Relaxed structures from a DFT study of interstitial Pt in GeSi3 (P-4m2)

They can include metastable forms and reference structures, such as a clean host or a free molecule. Learned potentials proposed many of the starting structures, and made any amorphous part.

A periodic cell (Ge12PtSi36, charge +4), relaxed in r2SCAN:
49
Lattice="-3.8855 -7.7711 -5.4926 3.8855 -7.7711 5.4926 -7.7711 3.8855 5.4926" pbc="T T T"
Pt -2.854 -7.775 -3.457
Si -5.899 -5.807 -2.717
Si -1.976 -11.716 -1.366
Si -5.814 -7.777 -1.412
Si -5.847 -3.863 -1.378
Si -1.995 -3.812 -1.34
Si -1.958 -7.738 -1.24
Ge -3.921 -7.765 0.041
Ge -7.784 -3.877 0.02
Ge -3.926 -3.899 0.021
Si -0.107 -13.511 1.45
Si -3.882 -9.721 1.422
Si -0.013 -9.737 1.431
Si -7.682 -5.856 1.378
Si -3.867 -5.826 1.428
Si -0.009 -5.842 1.404
Si -0.128 -2.018 1.381
Si -7.696 -1.919 1.406
Si -3.901 -1.942 1.4
Si -5.822 -9.71 2.716
Si -9.583 -5.946 2.703
Si -1.934 -5.833 2.738
Si -1.949 -9.707 2.752
Si -5.783 -5.848 2.751
Si -2.005 -1.961 2.752
Si -5.796 -1.94 2.752
Si -9.569 -1.843 2.787
Si -5.78 -11.663 4.037
Si -5.801 -7.796 4.087
Si -1.946 -7.768 4.091
Si 1.83 -7.753 4.069
Si -5.795 -3.894 4.064
Si -1.946 -3.906 4.09
Si -5.784 0.013 4.076
Ge -7.748 -7.736 5.435
Ge -7.725 -0.063 5.424
Ge -3.879 -7.753 5.484
Ge -0.035 -7.763 5.515
Ge -7.691 -3.916 5.471
Ge -3.88 -3.9 5.484
Ge -0.027 -3.866 5.488
Ge -3.86 -0.03 5.471
Si -3.888 -5.832 6.902
Si -0.029 -5.811 6.889
Si -3.876 -1.962 6.885
Si -5.831 -5.823 8.214
Si -1.949 -5.837 8.213
Si -5.828 -1.935 8.183
Ge -3.898 -3.911 10.755

A periodic cell (Ge12PtSi36, charge +2), relaxed in r2SCAN:
49
Lattice="-3.8855 -7.7711 -5.4926 3.8855 -7.7711 5.4926 -7.7711 3.8855 5.4926" pbc="T T T"
Si -5.866 -5.815 -2.787
Si -2.005 -5.642 -2.828
Si -5.834 -7.781 -1.496
Si -5.79 -3.892 -1.41
Si -1.965 -11.664 -1.315
Si -1.954 -3.873 -1.32
Si -1.933 -7.719 -1.208
Ge -7.804 -3.902 -0.169
Ge -3.961 -7.776 -0.025
Ge -3.9 -3.884 0.04
Ge 0.037 -7.758 0.091
Si -0.056 -13.561 1.362
Si -3.899 -9.723 1.398
Si -7.734 -5.975 1.384
Si -3.877 -5.838 1.413
Si -0.044 -1.977 1.356
Si -3.896 -1.928 1.403
Si -7.745 -1.823 1.392
Si -0.002 -9.737 1.454
Si 0.024 -5.792 1.462
Pt -8.826 -3.902 2.146
Si -9.759 -6.04 2.641
Si -5.859 -9.703 2.683
Si -1.965 -9.71 2.736
Si -5.817 -5.856 2.732
Si -1.937 -5.82 2.738
Si -1.952 -1.977 2.709
Si -5.826 -1.933 2.731
Si 1.94 -9.733 2.76
Si -5.897 -11.667 4.002
Si -5.874 0.01 4.04
Si -5.869 -7.796 4.05
Si -1.923 -7.768 4.057
Si 1.944 -7.77 4.088
Si -5.887 -3.891 4.06
Si -1.979 -3.886 4.088
Ge -3.9 -0.043 5.349
Ge -3.902 -7.747 5.37
Ge -0.002 -7.771 5.473
Ge 3.878 -7.767 5.482
Ge -7.766 -7.73 5.483
Ge -3.942 -3.888 5.453
Ge -0.054 -3.889 5.499
Ge -7.759 -0.037 5.48
Si -3.938 -5.852 6.861
Si -0.04 -5.834 6.882
Si -3.918 -1.927 6.862
Si -1.996 -5.849 8.173
Si -5.808 -1.914 8.258

A periodic cell (Ge12PtSi36), relaxed in r2SCAN:
49
Lattice="-3.8855 -7.7711 -5.4926 3.8855 -7.7711 5.4926 -7.7711 3.8855 5.4926" pbc="T T T"
Si -5.867 -5.856 -2.726
Si -1.96 -5.754 -2.628
Si -5.755 -3.869 -1.463
Si -1.963 -11.593 -1.443
Si -5.827 -7.788 -1.388
Si -1.94 -7.729 -1.373
Si -1.927 -3.796 -1.395
Ge -0.045 -11.628 -0.017
Ge -7.761 -7.795 0.022
Ge -3.883 -7.78 0.016
Ge -7.603 -3.978 -0.017
Ge -3.863 -3.882 0.008
Pt -9.699 -2.817 0.657
Si -0.107 -13.548 1.406
Si -3.894 -9.728 1.391
Si -0.008 -9.697 1.372
Si -7.728 -5.869 1.419
Si -3.883 -5.837 1.404
Si -0.006 -5.816 1.382
Si -0.016 -1.963 1.405
Si -3.873 -1.948 1.403
Si -7.658 -1.893 1.451
Si -5.832 -9.758 2.729
Si -1.941 -9.694 2.72
Si -1.937 -5.824 2.741
Si -9.709 -5.748 2.718
Si -5.807 -5.885 2.781
Si -5.776 -1.987 2.799
Si -1.943 -1.956 2.76
Si -5.811 -11.733 4.005
Si 1.879 -7.719 4.016
Si -5.826 -7.839 4.118
Si -1.945 -7.764 4.073
Si -5.814 -3.934 4.104
Si -1.951 -3.893 4.093
Si -5.807 -0.037 4.109
Ge 3.743 -7.863 5.44
Ge -3.859 -7.762 5.502
Ge -0.013 -7.782 5.486
Ge -7.76 -3.873 5.493
Ge -3.881 -3.904 5.51
Ge -0.003 -3.894 5.485
Ge -7.759 0.004 5.491
Si -3.885 -5.835 6.896
Si -0.011 -5.848 6.881
Si -3.889 -1.961 6.891
Si -1.945 -5.903 8.229
Si -5.844 -5.787 8.207
Si -5.84 -1.883 8.214

A periodic cell (Ge12PtSi36, charge +1, atomic moments summing to 0.5 μB), relaxed in r2SCAN:
49
Lattice="-3.8855 -7.7711 -5.4926 3.8855 -7.7711 5.4926 -7.7711 3.8855 5.4926" pbc="T T T"
Ge -3.877 -7.775 -5.479
Si -1.996 -9.871 -2.79
Si -5.866 -5.818 -2.785
Si -2.022 -5.686 -2.746
Si -5.854 -7.778 -1.481
Si -5.762 -3.881 -1.436
Si -1.942 -11.668 -1.334
Si -1.93 -3.842 -1.345
Si -1.976 -7.704 -1.233
Ge -7.768 -3.916 -0.19
Ge -3.983 -7.793 -0.002
Ge -3.876 -3.887 0.027
Ge 0.012 -7.756 0.067
Si -7.739 -5.963 1.35
Si -0.04 -13.573 1.383
Si -3.909 -9.737 1.4
Si 0.007 -9.719 1.43
Si -3.882 -5.843 1.402
Si -0.037 -1.976 1.38
Si -3.902 -1.934 1.397
Si -7.758 -1.833 1.375
Si 0.019 -5.807 1.45
Pt -8.773 -3.9 2.13
Si -5.872 -9.715 2.695
Si -1.953 -9.705 2.726
Si -5.831 -5.85 2.718
Si -1.943 -5.82 2.738
Si -1.961 -1.968 2.716
Si -5.839 -1.929 2.72
Si 1.944 -9.705 2.758
Si 1.957 -5.802 2.768
Si -5.887 -11.669 4.015
Si -5.869 -7.789 4.04
Si -5.895 -3.887 4.047
Si -5.878 0.009 4.037
Si -1.935 -7.768 4.059
Si 1.954 -7.757 4.094
Si -1.975 -3.885 4.082
Ge -3.916 -7.752 5.387
Ge -3.942 -3.894 5.449
Ge -3.922 -0.053 5.374
Ge -0.005 -7.777 5.474
Ge -7.757 -7.745 5.497
Ge -0.037 -3.897 5.489
Ge -7.758 -0.028 5.496
Si -3.935 -5.848 6.851
Si -0.041 -5.839 6.876
Si -3.923 -1.945 6.856
Si -1.996 -5.843 8.177

A periodic cell (Ge12PtSi36, charge +3, atomic moments summing to 0.5 μB), relaxed in r2SCAN:
49
Lattice="-3.8855 -7.7711 -5.4926 3.8855 -7.7711 5.4926 -7.7711 3.8855 5.4926" pbc="T T T"
Si -2.045 -9.842 -2.776
Si -5.888 -5.819 -2.787
Si -2.06 -5.709 -2.765
Si -5.851 -7.769 -1.474
Si -5.757 -3.887 -1.427
Si -1.94 -11.685 -1.344
Si -1.931 -3.86 -1.339
Si -1.943 -7.766 -1.245
Ge -7.787 -3.887 -0.222
Ge -3.967 -7.78 -0.027
Ge -3.883 -3.89 0.034
Ge 0.025 -7.769 0.062
Si -0.071 -13.576 1.372
Si -3.896 -9.733 1.389
Si -0.005 -9.73 1.445
Si -7.707 -5.946 1.394
Si -3.862 -5.845 1.406
Si 0.015 -5.818 1.45
Si -0.064 -1.958 1.373
Si -3.899 -1.924 1.398
Si -7.723 -1.831 1.401
Pt -8.769 -3.891 2.075
Si -5.858 -9.701 2.677
Si -1.968 -9.701 2.729
Si -5.797 -5.853 2.738
Si -1.939 -5.834 2.743
Si -1.977 -1.968 2.723
Si -5.815 -1.937 2.745
Si 1.933 -9.717 2.752
Si -5.901 -11.661 4.002
Si -5.874 0.026 4.05
Si -5.864 -7.804 4.057
Si -1.93 -7.778 4.076
Si 1.942 -7.77 4.095
Si -5.87 -3.895 4.068
Si -1.972 -3.892 4.079
Ge -3.917 -7.741 5.396
Ge -3.925 -3.888 5.449
Ge -3.923 -0.032 5.385
Ge -0.004 -7.77 5.475
Ge 3.879 -7.769 5.485
Ge -7.765 -7.735 5.487
Ge -0.041 -3.885 5.473
Ge -7.758 -0.036 5.496
Si -3.941 -5.835 6.871
Si -0.045 -5.827 6.871
Si -3.917 -1.94 6.867
Si -1.997 -5.84 8.169
Si -5.814 -1.937 8.241

A periodic cell (Ge12PtSi36, charge +2), relaxed in r2SCAN:
49
Lattice="-3.8855 -7.7711 -5.4926 3.8855 -7.7711 5.4926 -7.7711 3.8855 5.4926" pbc="T T T"
Si -5.854 -5.845 -2.781
Si -1.929 -5.843 -2.691
Si -1.999 -11.648 -1.42
Si -5.823 -7.79 -1.414
Si -1.947 -7.801 -1.356
Si -5.81 -3.925 -1.39
Si -1.925 -3.896 -1.354
Ge -0.079 -11.454 -0.038
Ge -3.902 -7.792 0.004
Ge 0.001 -7.802 0.019
Ge -7.737 -3.948 0.014
Ge -3.877 -3.904 0.004
Ge -0.084 -0.224 -0.013
Si -3.863 -9.74 1.429
Si -7.797 -5.89 1.394
Si -3.872 -5.85 1.393
Si 0.015 -5.85 1.431
Si -7.806 -1.979 1.397
Si -3.915 -1.97 1.414
Si 0.017 -13.607 1.49
Si -0.012 -9.687 1.532
Si -0.015 -2.017 1.522
Si -5.864 -9.752 2.596
Si -1.942 -5.85 2.74
Si -5.842 -5.835 2.659
Si -5.868 -1.967 2.729
Si 1.958 -9.757 2.773
Si -1.968 -9.728 2.814
Si -9.701 -5.82 2.762
Si -1.992 -1.972 2.771
Si -5.794 -11.843 4.143
Si -1.956 -7.767 4.112
Si 1.892 -7.806 4.071
Si -5.788 -7.646 4.132
Si -5.874 -3.927 4.067
Si -1.975 -3.918 4.092
Si -5.851 -0.009 4.066
Pt -6.76 -9.74 4.775
Ge -3.933 -3.933 5.438
Ge -3.9 -0.004 5.428
Ge -3.866 -7.772 5.524
Ge -0.019 -7.812 5.486
Ge -0.038 -3.903 5.481
Ge -7.748 -0.013 5.509
Si -3.929 -1.971 6.815
Si -0.009 -5.856 6.858
Si -3.922 -5.822 6.89
Si -1.961 -5.865 8.149
Si -5.803 -1.957 8.244

A periodic cell (Ge12PtSi36, charge +1, atomic moments summing to 0.5 μB), relaxed in r2SCAN:
49
Lattice="-3.8855 -7.7711 -5.4926 3.8855 -7.7711 5.4926 -7.7711 3.8855 5.4926" pbc="T T T"
Si -5.888 -5.815 -2.753
Si -1.946 -9.677 -2.717
Si -1.953 -5.808 -2.694
Si -2.006 -11.621 -1.406
Si -5.851 -7.756 -1.403
Si -1.955 -7.755 -1.365
Si -5.831 -3.886 -1.386
Si -1.942 -3.866 -1.352
Ge -0.099 -11.453 0.009
Ge -3.911 -7.753 0.005
Ge -0.018 -7.759 0.033
Ge -7.766 -3.9 0.015
Ge -3.895 -3.871 0.015
Ge 0.004 -3.873 0.032
Ge -0.095 -0.181 0.007
Si -3.857 -9.698 1.409
Si -7.818 -5.843 1.393
Si -3.905 -5.817 1.405
Si -0.004 -5.816 1.44
Si -7.825 -1.934 1.395
Si -3.922 -1.936 1.417
Si -0.027 -13.587 1.505
Si -0.012 -9.648 1.517
Si -0.016 -1.986 1.509
Si -5.844 -9.702 2.603
Si -5.877 -5.79 2.689
Si -5.88 -1.93 2.735
Si -1.966 -9.695 2.805
Si 1.943 -9.719 2.784
Si -1.966 -5.813 2.75
Si 1.954 -5.813 2.769
Si -1.993 -1.934 2.773
Si -5.795 -11.762 4.086
Si 1.885 -7.774 4.09
Si -1.969 -7.737 4.107
Si -5.804 -7.641 4.089
Si -5.891 -3.879 4.073
Si -1.992 -3.881 4.095
Si -5.87 0.016 4.072
Pt -6.802 -9.703 4.787
Ge -0.036 -7.774 5.501
Ge -3.892 -7.74 5.511
Ge -3.95 -3.889 5.455
Ge -0.052 -3.866 5.493
Ge -3.926 0.018 5.455
Si -3.932 -1.939 6.836
Si -3.941 -5.797 6.885
Si -0.041 -5.819 6.875
Si -1.998 -5.841 8.178

A periodic cell (Ge12PtSi36), relaxed in r2SCAN:
49
Lattice="-3.8855 -7.7711 -5.4926 3.8855 -7.7711 5.4926 -7.7711 3.8855 5.4926" pbc="T T T"
Si -5.837 -5.811 -2.762
Si -1.985 -9.795 -2.712
Si -2.015 -5.719 -2.673
Si -5.851 -7.763 -1.441
Si -5.722 -3.87 -1.436
Si -1.888 -3.831 -1.352
Si -1.9 -11.656 -1.348
Si -2.001 -7.739 -1.215
Ge -7.713 -3.886 -0.17
Ge -3.877 -11.65 0.006
Ge -11.622 -3.878 0.04
Ge -3.835 -3.869 0.033
Ge -3.988 -7.775 0.056
Ge 0.014 -7.742 0.077
Si -7.714 -5.913 1.334
Si -7.72 -1.831 1.35
Si -0.005 -13.57 1.409
Si -3.894 -9.728 1.426
Si 0.035 -9.695 1.438
Si -3.86 -5.817 1.423
Si -0.003 -1.952 1.416
Si -3.874 -1.922 1.412
Si 0.041 -5.799 1.458
Pt -8.656 -3.859 2.202
Si -5.856 -9.713 2.733
Si -1.924 -9.693 2.747
Si -5.818 -5.83 2.731
Si -5.818 -1.911 2.729
Si -1.937 -1.946 2.745
Si 1.966 -9.685 2.782
Si -1.917 -5.807 2.763
Si -5.851 -11.657 4.049
Si -5.847 -7.768 4.056
Si -1.925 -7.755 4.086
Si 1.973 -7.745 4.115
Si -5.88 -3.869 4.056
Si -1.942 -3.871 4.098
Si -5.855 0.021 4.055
Ge -3.909 -7.719 5.43
Ge -3.921 -0.035 5.428
Ge 0.011 -7.76 5.502
Ge -7.736 -7.737 5.522
Ge -3.917 -3.876 5.466
Ge -7.736 0 5.527
Si -3.909 -5.814 6.87
Si -0.014 -5.819 6.894
Si -3.899 -1.94 6.873
Si -1.97 -5.821 8.205
Si -5.792 -1.915 8.281

A periodic cell (Ge12PtSi36), relaxed in r2SCAN:
49
Lattice="-3.8855 -7.7711 -5.4926 3.8855 -7.7711 5.4926 -7.7711 3.8855 5.4926" pbc="T T T"
Si -5.79 -5.788 -2.719
Si -1.842 -11.545 -1.46
Si -5.781 -7.73 -1.397
Si -1.943 -7.74 -1.435
Si -5.774 -3.853 -1.382
Si -1.93 -3.863 -1.432
Ge -7.733 -7.729 -0.015
Ge -3.847 -7.728 0.013
Ge -11.598 -3.874 -0.004
Ge -7.723 -3.851 0.001
Ge -3.833 -3.864 0.016
Ge -3.968 -11.507 0.065
Si 0.02 -5.808 1.34
Si 0.006 -13.566 1.371
Si 0.012 -9.671 1.383
Si -7.739 -5.796 1.393
Si -3.841 -5.798 1.416
Si -7.746 -1.911 1.39
Si 0.018 -1.928 1.379
Si -3.827 -9.631 1.452
Si -3.836 -1.961 1.45
Si -9.71 -5.775 2.705
Si -5.797 -5.794 2.747
Si -9.701 -1.915 2.724
Si -5.81 -1.917 2.749
Si -5.784 -9.675 2.764
Si -1.894 -9.694 2.762
Si -1.879 -5.801 2.757
Si -1.896 -1.898 2.756
Si 2.065 -7.815 4.016
Si -5.776 -11.626 4.092
Si -1.939 -7.756 4.083
Si -5.795 -7.727 4.086
Si -5.824 -3.859 4.083
Si -1.941 -3.842 4.075
Si -5.81 0.023 4.088
Pt 1.074 -5.8 4.803
Ge -0.068 -7.862 5.548
Ge -7.721 -7.717 5.487
Ge -3.866 -7.743 5.49
Ge -7.779 -3.866 5.457
Ge -3.877 -3.858 5.476
Ge -7.768 0.028 5.466
Si -3.79 -1.906 6.849
Si -3.876 -5.798 6.879
Si -0.015 -5.795 7
Si -5.751 -1.919 8.078
Si -5.833 -5.825 8.2
Si -1.966 -5.801 8.264

A periodic cell (Ge12PtSi36, atomic moments summing to 0.8 μB), relaxed in r2SCAN:
49
Lattice="-3.8855 -7.7711 -5.4926 3.8855 -7.7711 5.4926 -7.7711 3.8855 5.4926" pbc="T T T"
Si -5.831 -5.816 -2.769
Si -1.975 -9.815 -2.733
Si -1.985 -5.7 -2.72
Si -5.817 -7.765 -1.454
Si -5.76 -3.875 -1.433
Si -1.932 -11.661 -1.336
Si -1.92 -3.845 -1.331
Si -1.965 -7.75 -1.224
Ge -7.752 -3.874 -0.172
Ge -3.952 -7.767 0.046
Ge -11.61 -3.878 0.043
Ge -3.872 -3.865 0.039
Ge 0.018 -7.743 0.098
Si -0.003 -13.564 1.406
Si -3.893 -9.729 1.432
Si -7.728 -5.948 1.384
Si -3.868 -5.807 1.43
Si -0.009 -1.957 1.42
Si -3.88 -1.916 1.415
Si -7.739 -1.794 1.391
Si 0.03 -9.705 1.456
Si 0.039 -5.79 1.471
Pt -8.581 -3.871 2.231
Si -5.853 -9.701 2.72
Si -1.929 -9.692 2.746
Si -5.812 -5.841 2.743
Si -5.817 -1.9 2.736
Si -1.94 -1.949 2.741
Si 1.967 -9.695 2.787
Si -1.919 -5.803 2.757
Si -5.862 -11.657 4.026
Si -5.905 -3.87 4.049
Si -5.844 -7.776 4.066
Si -1.894 -7.751 4.064
Si 1.996 -7.753 4.114
Si -1.966 -3.871 4.104
Si -5.857 0.027 4.056
Ge -3.873 -7.713 5.402
Ge -3.894 -0.03 5.394
Ge 0.033 -7.756 5.495
Ge -7.746 -7.734 5.515
Ge -3.945 -3.87 5.46
Ge -0.019 -3.878 5.509
Ge -7.739 -0.001 5.521
Si -3.919 -5.812 6.871
Si -0.016 -5.818 6.901
Si -3.901 -1.932 6.871
Si -1.976 -5.831 8.194
Si -5.787 -1.92 8.28

A periodic cell (Ge24PtSi72, charge +2), relaxed in r2SCAN:
97
Lattice="7.7711 0 -10.9852 3.8855 11.6566 -5.4926 7.7711 3.8855 10.9852" pbc="T T T"
Si 9.703 7.767 -12.399
Si 9.683 11.665 -12.427
Si 13.585 11.448 -12.184
Ge 11.653 7.791 -11.017
Ge 11.571 11.719 -10.98
Si 7.706 1.984 -9.631
Si 7.758 5.837 -9.586
Si 11.649 5.862 -9.569
Si 7.77 9.719 -9.598
Si 11.673 9.726 -9.614
Si 15.543 13.594 -9.557
Si 9.646 2.131 -8.358
Si 9.72 9.686 -8.273
Si 9.692 5.844 -8.241
Si 13.592 9.715 -8.242
Si 13.591 13.595 -8.232
Si 5.786 11.667 -6.958
Si 5.814 3.902 -6.906
Si 9.749 3.903 -6.865
Si 5.796 7.785 -6.914
Si 9.722 7.773 -6.89
Si 13.591 7.774 -6.903
Si 9.812 11.604 -6.927
Si 13.603 11.652 -6.896
Ge 7.794 11.758 -5.692
Ge 3.884 3.879 -5.483
Ge 7.751 3.896 -5.508
Ge 11.687 3.868 -5.478
Ge 7.732 7.781 -5.522
Ge 11.656 7.756 -5.49
Ge 11.686 11.648 -5.464
Ge 3.89 11.655 -5.483
Ge 15.539 11.656 -5.498
Si 3.885 1.937 -4.092
Si 7.763 1.975 -4.071
Si 3.882 5.827 -4.094
Si 7.776 5.828 -4.095
Si 11.661 5.818 -4.087
Si 3.838 9.688 -4.098
Si 11.668 9.695 -4.091
Si 15.531 9.717 -4.104
Si 11.689 13.601 -4.084
Si 15.525 13.6 -4.1
Si 7.812 9.637 -4.041
Pt 6.751 11.723 -3.362
Si 5.824 5.791 -2.757
Si 9.714 5.818 -2.753
Si 17.473 9.724 -2.77
Si 17.452 13.592 -2.759
Si 5.81 1.929 -2.73
Si 13.599 5.817 -2.746
Si 5.712 9.597 -2.684
Si 9.742 9.69 -2.726
Si 13.6 9.713 -2.75
Si 13.611 13.592 -2.739
Si 1.893 3.889 -1.442
Si 5.828 3.856 -1.382
Si 9.709 3.881 -1.404
Si 13.602 3.879 -1.397
Si 9.732 7.744 -1.393
Si 13.572 7.772 -1.426
Si 9.695 11.652 -1.413
Si 13.593 11.651 -1.402
Si 5.881 7.658 -1.348
Ge 3.822 3.996 -0.06
Ge 7.773 3.882 0.006
Ge 11.652 3.884 -0.006
Ge 7.813 7.763 0.03
Ge 11.661 7.771 0.003
Ge 15.502 7.81 -0.039
Ge 11.641 11.657 -0.015
Ge 15.537 11.659 -0.006
Ge 7.804 11.627 0.071
Si 4.023 2.026 1.302
Si 7.776 5.814 1.416
Si 11.638 5.829 1.391
Si 11.647 9.72 1.393
Si 11.641 13.599 1.386
Si 7.794 9.685 1.452
Si 5.873 1.962 2.748
Si 5.827 5.835 2.741
Si 13.566 5.851 2.737
Si 13.585 9.724 2.734
Si 13.586 13.598 2.714
Si 9.714 5.818 2.753
Si 9.732 9.687 2.767
Si 9.719 13.593 2.755
Si 5.839 3.896 4.089
Si 9.709 3.88 4.09
Si 9.719 7.754 4.102
Si 9.699 11.643 4.082
Ge 7.771 3.889 5.489
Ge 11.649 3.889 5.482
Ge 7.76 7.777 5.479
Ge 11.633 11.647 5.477
Si 7.747 5.841 6.872
Si 9.687 5.84 8.196

A periodic cell (Ge24PtSi72, charge +1, atomic moments summing to 0.5 μB), relaxed in r2SCAN:
97
Lattice="7.7711 0 -10.9852 3.8855 11.6566 -5.4926 7.7711 3.8855 10.9852" pbc="T T T"
Si 9.706 7.769 -12.391
Si 9.674 11.663 -12.415
Si 13.566 11.555 -12.221
Ge 7.77 7.771 -10.981
Ge 11.655 7.782 -10.999
Ge 11.562 11.698 -10.967
Si 7.724 1.977 -9.59
Si 7.762 5.837 -9.573
Si 11.647 5.852 -9.571
Si 7.772 9.716 -9.584
Si 11.668 9.723 -9.604
Si 15.551 13.605 -9.548
Si 9.726 9.69 -8.261
Si 9.639 2.059 -8.248
Si 9.705 5.83 -8.235
Si 13.596 9.716 -8.241
Si 5.792 11.662 -6.952
Si 5.815 3.895 -6.897
Si 5.798 7.778 -6.916
Si 9.725 7.768 -6.894
Si 13.59 7.776 -6.901
Si 9.816 11.621 -6.925
Si 13.602 11.656 -6.894
Si 9.743 3.909 -6.845
Ge 7.811 11.734 -5.687
Ge 3.889 3.883 -5.476
Ge 7.757 3.895 -5.496
Ge 11.686 3.878 -5.468
Ge 7.742 7.753 -5.539
Ge 11.66 7.762 -5.484
Ge 3.902 11.659 -5.465
Ge 11.69 11.654 -5.458
Ge 15.54 11.658 -5.497
Si 3.885 1.941 -4.081
Si 7.763 1.971 -4.074
Si 3.885 5.828 -4.079
Si 7.777 5.831 -4.091
Si 11.664 5.827 -4.075
Si 7.821 9.619 -4.078
Si 3.848 9.691 -4.082
Si 11.679 9.702 -4.081
Si 15.535 9.719 -4.101
Si 11.683 13.611 -4.077
Si 15.525 13.602 -4.096
Pt 6.794 11.679 -3.394
Si 5.836 5.804 -2.754
Si 17.471 9.72 -2.76
Si 17.453 13.592 -2.753
Si 5.821 1.934 -2.731
Si 9.708 1.942 -2.738
Si 9.715 5.822 -2.748
Si 13.603 5.823 -2.732
Si 5.726 9.615 -2.669
Si 9.744 9.687 -2.738
Si 13.611 9.712 -2.74
Si 13.61 13.596 -2.734
Si 1.903 3.89 -1.429
Si 5.83 3.871 -1.392
Si 9.709 3.886 -1.399
Si 13.613 3.885 -1.383
Si 5.865 7.691 -1.356
Si 9.726 7.754 -1.393
Si 13.591 7.775 -1.405
Si 9.68 11.653 -1.418
Si 13.593 11.654 -1.394
Ge 3.844 3.973 -0.054
Ge 7.772 3.889 0.008
Ge 11.656 3.886 -0.002
Ge 7.802 7.767 0.027
Ge 11.659 7.766 0.002
Ge 15.521 7.794 -0.008
Ge 11.632 11.654 -0.017
Ge 7.788 11.643 0.069
Si 3.982 2.045 1.325
Si 7.775 5.824 1.419
Si 11.631 5.831 1.4
Si 7.793 9.697 1.445
Si 11.645 9.716 1.392
Si 11.637 13.598 1.386
Si 5.858 1.961 2.742
Si 5.824 5.832 2.743
Si 13.563 5.842 2.74
Si 13.581 9.715 2.736
Si 13.581 13.593 2.715
Si 9.709 5.821 2.762
Si 9.731 9.697 2.77
Si 9.723 13.598 2.767
Si 5.834 3.895 4.09
Si 9.709 3.882 4.1
Si 9.719 7.761 4.107
Si 9.712 11.649 4.095
Ge 7.766 3.891 5.493
Ge 11.646 3.887 5.499
Ge 7.761 7.777 5.482
Ge 11.646 11.645 5.493
Si 7.749 5.842 6.88
Si 9.689 5.839 8.207

A periodic cell (Ge24PtSi72), relaxed in r2SCAN:
97
Lattice="7.7711 0 -10.9852 3.8855 11.6566 -5.4926 7.7711 3.8855 10.9852" pbc="T T T"
Si 9.715 9.714 -13.73
Si 9.699 7.771 -12.388
Si 9.699 11.654 -12.386
Si 13.554 11.655 -12.413
Ge 11.644 7.771 -10.981
Ge 11.636 11.655 -10.985
Si 7.75 1.938 -9.583
Si 7.754 5.826 -9.6
Si 11.652 5.83 -9.578
Si 7.749 9.7 -9.604
Si 11.655 9.713 -9.582
Si 15.529 13.61 -9.589
Si 9.694 5.824 -8.258
Si 9.691 9.707 -8.271
Si 9.684 1.954 -8.242
Si 5.83 5.815 -8.232
Si 5.839 9.73 -8.217
Si 13.603 9.708 -8.241
Si 5.828 3.88 -6.887
Si 9.705 3.892 -6.897
Si 5.821 7.766 -6.907
Si 9.675 7.766 -6.926
Si 13.601 7.77 -6.907
Si 5.851 11.667 -6.869
Si 9.696 11.653 -6.939
Si 13.683 11.659 -6.922
Ge 11.704 11.64 -5.652
Ge 11.629 7.713 -5.561
Ge 7.771 3.882 -5.485
Ge 11.653 3.89 -5.495
Ge 7.75 7.759 -5.5
Ge 7.8 11.659 -5.459
Ge 15.575 11.657 -5.471
Si 7.771 1.937 -4.088
Si 3.873 1.952 -4.098
Si 3.881 5.831 -4.101
Si 7.771 5.825 -4.087
Si 11.642 5.822 -4.095
Si 11.701 9.6 -4.147
Si 3.873 9.714 -4.097
Si 7.744 9.685 -4.087
Si 15.551 9.704 -4.087
Si 15.554 13.609 -4.085
Si 11.703 13.71 -4.134
Pt 10.748 11.66 -3.317
Si 5.813 1.947 -2.767
Si 1.947 5.835 -2.752
Si 5.819 5.835 -2.76
Si 13.589 5.824 -2.756
Si 5.804 9.702 -2.753
Si 13.606 9.686 -2.76
Si 13.611 13.63 -2.757
Si 1.946 1.945 -2.735
Si 9.717 1.951 -2.747
Si 9.715 5.827 -2.743
Si 9.655 9.602 -2.728
Si 1.933 3.896 -1.411
Si 5.791 3.89 -1.428
Si 9.716 3.887 -1.412
Si 13.593 3.887 -1.408
Si 9.733 7.734 -1.36
Si 5.814 7.766 -1.402
Si 13.605 7.758 -1.406
Si 13.54 11.657 -1.435
Si 9.651 11.679 -1.239
Ge 7.744 3.935 -0.064
Ge 3.863 3.896 -0.004
Ge 11.654 3.89 -0.001
Ge 15.538 3.886 -0.005
Ge 7.763 7.765 -0.004
Ge 11.679 7.77 0.018
Ge 15.537 7.763 -0.002
Ge 15.5 11.649 -0.031
Ge 7.67 11.652 0.025
Ge 11.65 11.663 0.067
Si 3.856 1.971 1.413
Si 7.758 5.829 1.397
Si 11.653 5.824 1.411
Si 7.758 9.697 1.397
Si 11.658 9.703 1.43
Si 11.666 13.611 1.443
Si 5.83 5.835 2.746
Si 9.702 5.833 2.739
Si 9.699 9.714 2.744
Si 9.7 13.602 2.745
Si 5.759 2.053 2.788
Si 13.59 5.826 2.754
Si 5.852 3.933 4.135
Si 9.719 3.9 4.09
Si 9.699 7.773 4.083
Si 9.72 11.658 4.083
Ge 7.796 3.886 5.518
Ge 11.647 3.89 5.498
Ge 7.765 7.765 5.495
Ge 11.644 7.775 5.482
Ge 11.656 11.659 5.486
Si 7.775 5.83 6.909
